Relaxed structures from a DFT study of Ru on Ta's site at the coherent twin boundary on (112) in Ta (Im-3m)

They can include metastable forms and reference structures, such as a clean host or a free molecule. Learned potentials proposed many of the starting structures, and made any amorphous part.

A guest at one site (RuTa155), relaxed in r2SCAN with the slip held:
156
Lattice="0 -9.348 0 8.5867 4.674 0 0 0 35.1495" pbc="T T T"
Ta 0.501 -7.011 0.669
Ta 3.363 -7.011 0.664
Ta 0.5 -2.337 0.672
Ta 3.361 -2.337 0.668
Ta 6.226 -2.337 0.667
Ta 6.226 2.337 0.668
Ta 2.411 -4.673 2.022
Ta 5.274 -4.672 2.014
Ta 8.136 -4.671 2.02
Ta 2.411 -0.001 2.022
Ta 5.274 -0.002 2.014
Ta 8.136 -0.003 2.02
Ta 1.449 -7.011 3.366
Ta 1.454 -2.337 3.375
Ta 4.313 -2.337 3.372
Ta 7.179 -2.337 3.385
Ta 4.315 2.337 3.357
Ta 7.181 2.337 3.369
Ta 0.494 -4.677 4.733
Ta 3.356 -4.672 4.726
Ta 6.214 -4.671 4.715
Ta 0.494 0.003 4.733
Ta 3.356 -0.002 4.726
Ta 6.214 -0.003 4.715
Ta 2.41 -7.011 6.038
Ta 2.382 -2.337 6.092
Ta 5.253 -2.337 6.083
Ta 8.124 -2.337 6.11
Ta 5.24 2.337 6.061
Ta 8.12 2.337 6.081
Ta 1.407 -4.71 7.395
Ta 4.275 -4.692 7.385
Ta 7.139 -4.71 7.355
Ta 1.407 0.036 7.395
Ta 4.275 0.018 7.385
Ta 7.139 0.036 7.355
Ru 0.548 -7.011 8.685
Ta 3.325 -7.011 8.761
Ta 0.58 -2.337 8.787
Ta 3.476 -2.337 8.778
Ta 6.408 -2.337 8.762
Ta 6.263 2.337 8.777
Ta 2.011 -4.676 10.121
Ta 4.877 -4.678 10.11
Ta 7.738 -4.68 10.089
Ta 2.011 0.002 10.121
Ta 4.877 0.004 10.11
Ta 7.738 0.006 10.089
Ta 0.024 -7.011 11.424
Ta 2.874 -7.011 11.538
Ta 0.003 -2.337 11.51
Ta 2.873 -2.337 11.507
Ta 5.752 -2.337 11.489
Ta 5.721 2.337 11.534
Ta 0.953 -4.682 12.796
Ta 3.82 -4.668 12.816
Ta 6.689 -4.663 12.812
Ta 0.953 0.008 12.796
Ta 3.82 -0.006 12.816
Ta 6.689 -0.011 12.812
Ta 7.662 -2.337 14.147
Ta 1.919 -7.011 14.165
Ta 1.932 -2.337 14.161
Ta 4.797 -2.337 14.17
Ta 4.785 2.337 14.182
Ta 7.652 2.337 14.162
Ta 0.024 -4.677 15.511
Ta 2.887 -4.673 15.517
Ta 5.75 -4.672 15.521
Ta 0.024 0.003 15.511
Ta 2.887 -0.001 15.517
Ta 5.75 -0.002 15.521
Ta 0.974 -7.011 16.862
Ta 3.84 -7.011 16.874
Ta 0.978 -2.337 16.861
Ta 3.837 -2.337 16.872
Ta 6.698 -2.337 16.87
Ta 6.704 2.337 16.864
Ta 1.926 -4.674 18.216
Ta 4.789 -4.673 18.223
Ta 7.65 -4.673 18.219
Ta 1.926 0 18.216
Ta 4.789 -0.001 18.223
Ta 7.65 -0.001 18.219
Ta 0.013 -7.011 19.568
Ta 2.876 -7.011 19.571
Ta 0.013 -2.337 19.567
Ta 2.873 -2.337 19.573
Ta 5.736 -2.337 19.573
Ta 5.739 2.337 19.57
Ta 0.966 -4.674 20.919
Ta 3.828 -4.675 20.923
Ta 6.691 -4.674 20.923
Ta 0.966 0 20.919
Ta 3.828 0.001 20.923
Ta 6.691 0 20.923
Ta 1.927 -7.011 22.271
Ta 1.925 -2.337 22.273
Ta 4.788 -2.337 22.275
Ta 7.651 -2.337 22.273
Ta 4.789 2.337 22.274
Ta 7.65 2.337 22.273
Ta 0.03 -4.674 23.628
Ta 2.892 -4.674 23.629
Ta 5.754 -4.674 23.63
Ta 0.03 0 23.628
Ta 2.892 0 23.629
Ta 5.754 0 23.63
Ta 0.981 -7.011 24.937
Ta 3.844 -7.011 24.938
Ta 0.981 -2.337 24.937
Ta 3.844 -2.337 24.938
Ta 6.706 -2.337 24.937
Ta 6.706 2.337 24.938
Ta 1.839 -4.674 26.342
Ta 4.701 -4.674 26.343
Ta 7.563 -4.674 26.343
Ta 1.839 0 26.342
Ta 4.701 0 26.343
Ta 7.563 0 26.343
Ta 0.41 -7.011 27.693
Ta 3.273 -7.011 27.693
Ta 0.411 -2.337 27.693
Ta 3.273 -2.337 27.693
Ta 6.135 -2.337 27.692
Ta 6.134 2.337 27.693
Ta 2.419 -4.674 29.097
Ta 5.281 -4.674 29.097
Ta 8.144 -4.674 29.098
Ta 2.419 0 29.097
Ta 5.281 0 29.097
Ta 8.144 0 29.098
Ta 1.467 -7.011 30.408
Ta 1.467 -2.337 30.406
Ta 4.331 -2.337 30.406
Ta 7.193 -2.337 30.405
Ta 4.329 2.337 30.406
Ta 7.192 2.337 30.406
Ta 0.503 -4.673 31.763
Ta 3.365 -4.674 31.761
Ta 6.228 -4.674 31.762
Ta 0.503 0 31.763
Ta 3.365 0 31.761
Ta 6.228 0 31.762
Ta 2.408 -7.011 33.114
Ta 2.406 -2.337 33.114
Ta 5.269 -2.337 33.113
Ta 8.132 -2.337 33.115
Ta 5.27 2.337 33.113
Ta 8.131 2.337 33.115
Ta 1.45 -4.673 34.466
Ta 4.313 -4.672 34.462
Ta 7.174 -4.673 34.465
Ta 1.45 -0.001 34.466
Ta 4.313 -0.002 34.462
Ta 7.174 -0.001 34.465

A guest at one site (RuTa155), relaxed in r2SCAN with the slip held:
156
Lattice="0 -9.348 0 8.5867 4.674 0 0 0 35.1495" pbc="T T T"
Ta 0.497 -7.014 0.668
Ta 3.36 -7.011 0.67
Ta 0.497 -2.334 0.668
Ta 3.36 -2.336 0.67
Ta 6.224 -2.338 0.664
Ta 6.224 2.338 0.664
Ta 2.412 -4.674 2.024
Ta 5.27 -4.674 2.024
Ta 8.133 -4.674 2.03
Ta 2.399 0 2.018
Ta 5.266 0 2.003
Ta 8.137 0 2.02
Ta 1.449 -7.014 3.375
Ta 1.449 -2.334 3.375
Ta 4.313 -2.334 3.374
Ta 7.174 -2.342 3.367
Ta 4.313 2.334 3.374
Ta 7.174 2.342 3.367
Ta 0.494 -4.674 4.715
Ta 3.35 -4.674 4.731
Ta 6.226 -4.674 4.726
Ta 3.359 0 4.682
Ta 6.196 0 4.704
Ta 0.516 0 4.764
Ta 8.094 -2.314 6.045
Ta 8.094 2.314 6.045
Ta 2.37 -7.052 6.082
Ta 2.37 -2.296 6.082
Ta 5.242 -2.333 6.073
Ta 5.242 2.333 6.073
Ta 1.442 -4.674 7.364
Ta 4.308 -4.674 7.367
Ta 7.225 -4.674 7.372
Ru 1.427 0 7.357
Ta 4.232 0 7.374
Ta 7.151 0 7.358
Ta 0.591 -7.035 8.721
Ta 0.591 -2.313 8.721
Ta 3.453 -7.002 8.782
Ta 3.453 -2.346 8.782
Ta 6.322 -2.334 8.763
Ta 6.322 2.334 8.763
Ta 2.017 -4.674 10.104
Ta 4.884 -4.674 10.12
Ta 7.723 -4.674 10.122
Ta 2.022 0 10.059
Ta 4.894 0 10.099
Ta 7.766 0 10.093
Ta 0.012 -7.014 11.491
Ta 2.87 -7.023 11.509
Ta 0.012 -2.334 11.491
Ta 2.87 -2.325 11.509
Ta 5.735 -2.336 11.51
Ta 5.735 2.336 11.51
Ta 0.958 -4.674 12.807
Ta 3.821 -4.674 12.818
Ta 6.685 -4.674 12.817
Ta 0.968 0 12.796
Ta 3.827 0 12.804
Ta 6.69 0 12.818
Ta 1.928 -7.013 14.164
Ta 1.928 -2.335 14.164
Ta 4.79 -2.336 14.171
Ta 7.654 -2.337 14.166
Ta 4.79 2.336 14.171
Ta 7.654 2.337 14.166
Ta 0.022 -4.674 15.517
Ta 2.886 -4.674 15.521
Ta 5.749 -4.674 15.522
Ta 0.025 0 15.514
Ta 2.884 0 15.519
Ta 5.746 0 15.524
Ta 0.976 -7.011 16.867
Ta 3.838 -7.012 16.871
Ta 0.976 -2.337 16.867
Ta 3.838 -2.336 16.871
Ta 6.701 -2.337 16.871
Ta 6.701 2.337 16.871
Ta 1.926 -4.674 18.218
Ta 4.788 -4.674 18.221
Ta 7.649 -4.674 18.222
Ta 1.925 0 18.22
Ta 4.788 0 18.223
Ta 7.651 0 18.222
Ta 0.011 -7.011 19.573
Ta 2.874 -7.011 19.573
Ta 0.011 -2.337 19.573
Ta 2.874 -2.337 19.573
Ta 5.736 -2.337 19.573
Ta 5.736 2.337 19.573
Ta 0.966 -4.674 20.922
Ta 3.828 -4.674 20.924
Ta 6.69 -4.674 20.924
Ta 0.966 0 20.923
Ta 3.828 0 20.925
Ta 6.691 0 20.924
Ta 1.925 -7.011 22.275
Ta 1.925 -2.337 22.275
Ta 4.787 -2.337 22.276
Ta 7.65 -2.337 22.276
Ta 4.787 2.337 22.276
Ta 7.65 2.337 22.276
Ta 0.028 -4.674 23.631
Ta 2.89 -4.674 23.631
Ta 5.753 -4.674 23.632
Ta 0.029 0 23.631
Ta 2.891 0 23.631
Ta 5.753 0 23.631
Ta 0.98 -7.011 24.939
Ta 3.842 -7.011 24.94
Ta 0.98 -2.337 24.939
Ta 3.842 -2.337 24.94
Ta 6.704 -2.337 24.94
Ta 6.704 2.337 24.94
Ta 1.836 -4.674 26.344
Ta 4.699 -4.674 26.345
Ta 7.561 -4.674 26.345
Ta 1.836 0 26.344
Ta 4.698 0 26.345
Ta 7.561 0 26.344
Ta 0.409 -7.011 27.696
Ta 3.27 -7.011 27.694
Ta 0.409 -2.337 27.696
Ta 3.27 -2.337 27.694
Ta 6.133 -2.337 27.695
Ta 6.133 2.337 27.695
Ta 2.415 -4.674 29.099
Ta 5.278 -4.674 29.099
Ta 8.14 -4.674 29.098
Ta 2.415 0 29.099
Ta 5.278 0 29.098
Ta 8.139 0 29.098
Ta 1.465 -7.01 30.409
Ta 1.465 -2.338 30.409
Ta 4.327 -2.337 30.406
Ta 7.19 -2.337 30.407
Ta 4.327 2.337 30.406
Ta 7.19 2.337 30.407
Ta 0.5 -4.674 31.765
Ta 3.362 -4.674 31.764
Ta 6.224 -4.674 31.763
Ta 0.501 0 31.761
Ta 3.363 0 31.763
Ta 6.225 0 31.763
Ta 2.402 -7.011 33.116
Ta 2.402 -2.337 33.116
Ta 5.264 -2.339 33.112
Ta 8.126 -2.338 33.115
Ta 5.264 2.339 33.112
Ta 8.126 2.338 33.115
Ta 1.45 -4.674 34.47
Ta 4.31 -4.674 34.467
Ta 7.172 -4.674 34.466
Ta 1.447 0 34.466
Ta 4.311 0 34.461
Ta 7.173 0 34.468

A guest at one site (RuTa155), relaxed in r2SCAN with the slip held:
156
Lattice="0 -9.348 0 8.5867 4.674 0 0 0 35.1495" pbc="T T T"
Ta 0.502 -7.011 0.688
Ta 3.352 -7.011 0.668
Ta 0.499 -2.337 0.671
Ta 3.361 -2.337 0.674
Ta 6.222 -2.337 0.672
Ta 6.217 2.337 0.653
Ta 2.408 -4.678 2.032
Ta 5.269 -4.676 2.022
Ta 8.129 -4.668 2.015
Ta 2.408 0.004 2.032
Ta 5.269 0.002 2.022
Ta 8.129 -0.006 2.015
Ta 4.323 2.337 3.33
Ta 1.473 -7.011 3.427
Ta 1.451 -2.337 3.37
Ta 4.305 -2.337 3.381
Ta 7.185 -2.337 3.375
Ta 7.161 2.337 3.354
Ta 3.338 -4.714 4.733
Ta 6.208 -4.675 4.713
Ta 0.472 -4.649 4.694
Ta 0.472 -0.025 4.694
Ta 3.338 0.04 4.733
Ta 6.208 0.001 4.713
Ru 2.388 -7.011 6.039
Ta 2.392 -2.337 6.057
Ta 5.267 -2.337 6.057
Ta 8.172 -2.337 6.055
Ta 5.203 2.337 6.051
Ta 8.102 2.337 6.061
Ta 1.456 -4.71 7.33
Ta 1.456 0.036 7.33
Ta 4.315 -4.658 7.371
Ta 7.172 -4.675 7.36
Ta 4.315 -0.016 7.371
Ta 7.172 0.001 7.36
Ta 3.404 -7.011 8.697
Ta 0.58 -2.337 8.744
Ta 6.279 2.337 8.745
Ta 0.572 -7.011 8.783
Ta 3.441 -2.337 8.753
Ta 6.322 -2.337 8.763
Ta 2.016 -4.682 10.089
Ta 4.876 -4.675 10.097
Ta 7.742 -4.679 10.105
Ta 2.016 0.008 10.089
Ta 4.876 0.001 10.097
Ta 7.742 0.005 10.105
Ta 0.007 -7.011 11.515
Ta 2.87 -7.011 11.49
Ta 0.01 -2.337 11.503
Ta 2.871 -2.337 11.503
Ta 5.731 -2.337 11.511
Ta 5.737 2.337 11.506
Ta 0.964 -4.673 12.814
Ta 3.823 -4.676 12.811
Ta 6.686 -4.674 12.818
Ta 0.964 -0.001 12.814
Ta 3.823 0.002 12.811
Ta 6.686 0 12.818
Ta 1.93 -7.011 14.163
Ta 1.928 -2.337 14.168
Ta 4.788 -2.337 14.17
Ta 7.652 -2.337 14.174
Ta 4.789 2.337 14.167
Ta 7.652 2.337 14.17
Ta 0.022 -4.673 15.522
Ta 2.884 -4.674 15.519
Ta 5.746 -4.675 15.521
Ta 0.022 -0.001 15.522
Ta 2.884 0 15.519
Ta 5.746 0.001 15.521
Ta 0.976 -7.011 16.871
Ta 3.839 -7.011 16.869
Ta 0.978 -2.337 16.871
Ta 3.84 -2.337 16.87
Ta 6.702 -2.337 16.872
Ta 6.702 2.337 16.873
Ta 1.926 -4.674 18.223
Ta 4.788 -4.675 18.222
Ta 7.651 -4.674 18.224
Ta 1.926 0 18.223
Ta 4.788 0.001 18.222
Ta 7.651 0 18.224
Ta 0.012 -7.011 19.574
Ta 2.874 -7.011 19.575
Ta 0.013 -2.337 19.576
Ta 2.875 -2.337 19.574
Ta 5.736 -2.337 19.575
Ta 5.737 2.337 19.576
Ta 0.968 -4.674 20.926
Ta 3.83 -4.674 20.925
Ta 6.692 -4.674 20.926
Ta 0.968 0 20.926
Ta 3.83 0 20.925
Ta 6.692 0 20.926
Ta 1.927 -7.011 22.277
Ta 1.927 -2.337 22.277
Ta 4.789 -2.337 22.277
Ta 7.651 -2.337 22.277
Ta 4.789 2.337 22.277
Ta 7.651 2.337 22.277
Ta 0.03 -4.674 23.633
Ta 2.892 -4.674 23.633
Ta 5.755 -4.674 23.633
Ta 0.03 0 23.633
Ta 2.892 0 23.633
Ta 5.755 0 23.633
Ta 0.982 -7.011 24.942
Ta 3.844 -7.011 24.942
Ta 0.982 -2.337 24.942
Ta 3.844 -2.337 24.941
Ta 6.707 -2.337 24.941
Ta 6.706 2.337 24.942
Ta 1.837 -4.674 26.347
Ta 4.7 -4.674 26.346
Ta 7.562 -4.674 26.346
Ta 1.837 0 26.347
Ta 4.7 0 26.346
Ta 7.562 0 26.346
Ta 0.409 -7.011 27.695
Ta 3.271 -7.011 27.699
Ta 0.408 -2.337 27.697
Ta 3.27 -2.337 27.696
Ta 6.132 -2.337 27.696
Ta 6.133 2.337 27.696
Ta 2.416 -4.673 29.102
Ta 5.277 -4.674 29.099
Ta 8.14 -4.674 29.101
Ta 2.416 -0.001 29.102
Ta 5.277 0 29.099
Ta 8.14 0 29.101
Ta 1.465 -7.011 30.409
Ta 1.466 -2.337 30.412
Ta 4.327 -2.337 30.409
Ta 7.189 -2.337 30.409
Ta 4.328 2.337 30.41
Ta 7.191 2.337 30.409
Ta 0.499 -4.675 31.766
Ta 3.362 -4.673 31.767
Ta 6.224 -4.672 31.762
Ta 0.499 0.001 31.766
Ta 3.362 -0.001 31.767
Ta 6.224 -0.002 31.762
Ta 2.401 -7.011 33.118
Ta 2.405 -2.337 33.122
Ta 5.264 -2.337 33.117
Ta 8.127 -2.337 33.116
Ta 5.265 2.337 33.109
Ta 8.129 2.337 33.118
Ta 1.447 -4.677 34.471
Ta 4.31 -4.674 34.469
Ta 7.174 -4.673 34.462
Ta 1.447 0.003 34.471
Ta 4.31 0 34.469
Ta 7.174 -0.001 34.462

A guest at one site (RuTa155), relaxed in r2SCAN with the slip held:
156
Lattice="0 -9.348 0 8.5867 4.674 0 0 0 35.1495" pbc="T T T"
Ta 0.47 -6.985 0.646
Ta 0.47 -2.363 0.646
Ta 3.336 -7.057 0.689
Ta 3.336 -2.291 0.689
Ta 6.205 -2.337 0.666
Ta 6.205 2.337 0.666
Ta 2.406 -4.674 2.004
Ta 5.281 -4.674 2.003
Ta 8.191 -4.674 2.009
Ru 2.404 0 2.002
Ta 5.21 0 2.001
Ta 8.12 0 2.005
Ta 1.474 -7.056 3.319
Ta 1.474 -2.292 3.319
Ta 7.193 -2.337 3.344
Ta 7.193 2.337 3.344
Ta 4.34 -2.362 3.361
Ta 4.34 2.362 3.361
Ta 3.348 0 4.632
Ta 0.507 -4.674 4.675
Ta 3.359 -4.674 4.688
Ta 6.236 -4.674 4.699
Ta 0.491 0 4.724
Ta 6.217 0 4.682
Ta 2.399 -7.018 6.029
Ta 2.399 -2.33 6.029
Ta 5.26 -2.333 6.041
Ta 8.122 -2.339 6.039
Ta 5.26 2.333 6.041
Ta 8.122 2.339 6.039
Ta 1.442 -4.674 7.344
Ta 4.302 -4.674 7.347
Ta 1.45 0 7.347
Ta 4.302 0 7.337
Ta 7.169 0 7.346
Ta 7.17 -4.674 7.362
Ta 0.585 -7.012 8.75
Ta 0.585 -2.336 8.75
Ta 3.447 -7.014 8.752
Ta 3.447 -2.334 8.752
Ta 6.307 -2.335 8.757
Ta 6.307 2.335 8.757
Ta 2.017 -4.674 10.102
Ta 4.879 -4.674 10.102
Ta 7.739 -4.674 10.109
Ta 2.014 0 10.1
Ta 4.879 0 10.106
Ta 7.741 0 10.101
Ta 0.009 -7.01 11.508
Ta 2.871 -7.012 11.507
Ta 0.009 -2.338 11.508
Ta 2.871 -2.336 11.507
Ta 5.733 -2.337 11.51
Ta 5.733 2.337 11.51
Ta 0.961 -4.674 12.816
Ta 3.822 -4.674 12.816
Ta 6.685 -4.674 12.819
Ta 0.962 0 12.816
Ta 3.823 0 12.817
Ta 6.686 0 12.816
Ta 1.926 -7.011 14.172
Ta 1.926 -2.337 14.172
Ta 4.788 -2.337 14.173
Ta 7.651 -2.337 14.173
Ta 4.788 2.337 14.173
Ta 7.651 2.337 14.173
Ta 0.022 -4.674 15.524
Ta 2.884 -4.674 15.525
Ta 5.747 -4.674 15.525
Ta 0.023 0 15.525
Ta 2.884 0 15.525
Ta 5.747 0 15.525
Ta 0.977 -7.011 16.876
Ta 3.839 -7.011 16.876
Ta 0.977 -2.337 16.876
Ta 3.839 -2.337 16.876
Ta 6.702 -2.337 16.876
Ta 6.702 2.337 16.876
Ta 1.926 -4.674 18.228
Ta 4.788 -4.674 18.227
Ta 7.651 -4.674 18.228
Ta 1.926 0 18.228
Ta 4.788 0 18.228
Ta 7.651 0 18.228
Ta 0.013 -7.011 19.58
Ta 2.875 -7.011 19.58
Ta 0.013 -2.337 19.58
Ta 2.875 -2.337 19.58
Ta 5.738 -2.337 19.58
Ta 5.738 2.337 19.58
Ta 0.968 -4.674 20.931
Ta 3.831 -4.674 20.931
Ta 6.693 -4.674 20.931
Ta 0.968 0 20.931
Ta 3.831 0 20.931
Ta 6.693 0 20.93
Ta 1.927 -7.011 22.283
Ta 1.927 -2.337 22.283
Ta 4.789 -2.337 22.282
Ta 7.652 -2.337 22.282
Ta 4.789 2.337 22.282
Ta 7.652 2.337 22.282
Ta 0.031 -4.674 23.639
Ta 2.893 -4.674 23.639
Ta 5.755 -4.674 23.638
Ta 0.031 0 23.638
Ta 2.893 0 23.639
Ta 5.755 0 23.637
Ta 0.982 -7.011 24.948
Ta 3.844 -7.011 24.948
Ta 0.982 -2.337 24.948
Ta 3.844 -2.337 24.948
Ta 6.706 -2.337 24.946
Ta 6.706 2.337 24.946
Ta 1.836 -4.674 26.353
Ta 4.698 -4.674 26.352
Ta 7.559 -4.674 26.353
Ta 1.837 0 26.353
Ta 4.699 0 26.351
Ta 7.561 0 26.352
Ta 0.405 -7.013 27.703
Ta 3.266 -7.01 27.704
Ta 0.405 -2.335 27.703
Ta 3.266 -2.338 27.704
Ta 6.129 -2.339 27.699
Ta 6.129 2.339 27.699
Ta 2.412 -4.674 29.111
Ta 5.274 -4.674 29.108
Ta 8.139 -4.674 29.109
Ta 2.411 0 29.109
Ta 5.274 0 29.101
Ta 8.136 0 29.108
Ta 1.46 -7.014 30.418
Ta 1.46 -2.334 30.418
Ta 4.323 -2.338 30.417
Ta 7.187 -2.338 30.41
Ta 4.323 2.338 30.417
Ta 7.187 2.338 30.41
Ta 0.496 -4.674 31.772
Ta 3.359 -4.674 31.776
Ta 6.219 -4.674 31.773
Ta 0.499 0 31.789
Ta 3.351 0 31.77
Ta 6.216 0 31.756
Ta 2.395 -7.016 33.134
Ta 2.395 -2.332 33.134
Ta 5.257 -2.333 33.124
Ta 8.117 -2.342 33.117
Ta 5.257 2.333 33.124
Ta 8.117 2.342 33.117
Ta 4.315 0 34.434
Ta 1.442 -4.674 34.471
Ta 4.295 -4.674 34.481
Ta 7.177 -4.674 34.475
Ta 1.461 0 34.525
Ta 7.151 0 34.458

A guest at one site (RuTa155), relaxed in r2SCAN with the slip held:
156
Lattice="0 -9.348 0 8.5867 4.674 0 0 0 35.1495" pbc="T T T"
Ru 0.495 -7.011 0.655
Ta 3.3 -7.011 0.651
Ta 0.495 -2.337 0.655
Ta 3.371 -2.337 0.653
Ta 6.277 -2.337 0.659
Ta 6.207 2.337 0.657
Ta 5.285 -4.674 1.993
Ta 2.432 -4.647 2.01
Ta 8.153 -4.629 1.972
Ta 2.432 -0.027 2.01
Ta 5.285 0 1.993
Ta 8.153 -0.045 1.972
Ta 1.436 -7.011 3.284
Ta 1.453 -2.337 3.339
Ta 4.33 -2.337 3.349
Ta 4.308 2.337 3.334
Ta 7.188 2.337 3.327
Ta 7.168 -2.337 3.373
Ta 0.499 -4.679 4.675
Ta 3.361 -4.679 4.69
Ta 6.223 -4.671 4.686
Ta 0.499 0.005 4.675
Ta 3.361 0.005 4.69
Ta 6.223 -0.003 4.686
Ta 2.39 -7.011 6.027
Ta 2.391 -2.337 6.04
Ta 8.124 -2.337 6.041
Ta 5.255 2.337 6.041
Ta 8.116 2.337 6.036
Ta 5.258 -2.337 6.055
Ta 1.44 -4.675 7.348
Ta 7.166 -4.674 7.349
Ta 1.44 0.001 7.348
Ta 7.166 0 7.349
Ta 4.301 -4.675 7.355
Ta 4.301 0.001 7.355
Ta 0.585 -7.011 8.753
Ta 3.445 -7.011 8.754
Ta 0.582 -2.337 8.75
Ta 3.444 -2.337 8.753
Ta 6.309 -2.337 8.761
Ta 6.309 2.337 8.755
Ta 2.015 -4.675 10.105
Ta 4.876 -4.676 10.107
Ta 7.739 -4.674 10.104
Ta 2.015 0.001 10.105
Ta 4.876 0.002 10.107
Ta 7.739 0 10.104
Ta 0.008 -7.011 11.509
Ta 2.871 -7.011 11.51
Ta 0.009 -2.337 11.508
Ta 2.87 -2.337 11.51
Ta 5.733 -2.337 11.511
Ta 5.733 2.337 11.509
Ta 0.959 -4.674 12.818
Ta 3.821 -4.674 12.819
Ta 6.684 -4.674 12.819
Ta 0.959 0 12.818
Ta 3.821 0 12.819
Ta 6.684 0 12.819
Ta 1.925 -7.011 14.174
Ta 1.925 -2.337 14.174
Ta 4.787 -2.337 14.175
Ta 7.65 -2.337 14.174
Ta 4.787 2.337 14.175
Ta 7.65 2.337 14.174
Ta 0.022 -4.674 15.526
Ta 2.883 -4.674 15.526
Ta 5.746 -4.674 15.527
Ta 0.022 0 15.526
Ta 2.883 0 15.526
Ta 5.746 0 15.527
Ta 0.977 -7.011 16.877
Ta 3.839 -7.011 16.877
Ta 0.977 -2.337 16.877
Ta 3.839 -2.337 16.877
Ta 6.701 -2.337 16.877
Ta 6.701 2.337 16.877
Ta 1.927 -4.674 18.229
Ta 4.789 -4.674 18.229
Ta 7.651 -4.674 18.229
Ta 1.927 0 18.229
Ta 4.789 0 18.229
Ta 7.651 0 18.229
Ta 0.014 -7.011 19.582
Ta 2.876 -7.011 19.582
Ta 0.014 -2.337 19.582
Ta 2.876 -2.337 19.582
Ta 5.738 -2.337 19.581
Ta 5.738 2.337 19.582
Ta 0.969 -4.674 20.932
Ta 3.832 -4.674 20.932
Ta 6.694 -4.674 20.932
Ta 0.969 0 20.932
Ta 3.832 0 20.932
Ta 6.694 0 20.932
Ta 1.928 -7.011 22.284
Ta 1.928 -2.337 22.285
Ta 4.79 -2.337 22.284
Ta 7.652 -2.337 22.284
Ta 4.79 2.337 22.284
Ta 7.653 2.337 22.285
Ta 0.031 -4.674 23.641
Ta 2.894 -4.674 23.64
Ta 5.756 -4.674 23.64
Ta 0.031 0 23.641
Ta 2.894 0 23.64
Ta 5.756 0 23.64
Ta 0.982 -7.011 24.95
Ta 3.844 -7.011 24.948
Ta 3.844 -2.337 24.949
Ta 6.706 -2.337 24.949
Ta 6.707 2.337 24.949
Ta 0.982 -2.337 24.951
Ta 1.839 -4.674 26.354
Ta 4.701 -4.672 26.352
Ta 7.563 -4.673 26.354
Ta 1.839 0 26.354
Ta 4.701 -0.002 26.352
Ta 7.563 -0.001 26.354
Ta 0.406 -7.011 27.705
Ta 3.269 -7.011 27.698
Ta 0.408 -2.337 27.708
Ta 3.269 -2.337 27.704
Ta 6.132 -2.337 27.704
Ta 6.133 2.337 27.705
Ta 2.411 -4.674 29.11
Ta 5.276 -4.673 29.103
Ta 8.137 -4.673 29.111
Ta 2.411 0 29.11
Ta 5.276 -0.001 29.103
Ta 8.137 -0.001 29.111
Ta 1.454 -7.011 30.418
Ta 1.462 -2.337 30.423
Ta 4.323 -2.337 30.418
Ta 7.187 -2.337 30.432
Ta 4.319 2.337 30.404
Ta 7.186 2.337 30.418
Ta 0.492 -4.679 31.784
Ta 3.354 -4.677 31.773
Ta 6.216 -4.669 31.769
Ta 0.492 0.005 31.784
Ta 3.354 0.003 31.773
Ta 6.216 -0.005 31.769
Ta 2.409 -7.011 33.085
Ta 2.389 -2.337 33.132
Ta 5.269 -2.337 33.125
Ta 5.247 2.337 33.109
Ta 8.124 2.337 33.12
Ta 8.141 -2.337 33.175
Ta 7.145 -4.701 34.449
Ta 7.145 0.027 34.449
Ta 1.424 -4.719 34.487
Ta 4.292 -4.674 34.466
Ta 1.424 0.045 34.487
Ta 4.292 0 34.466
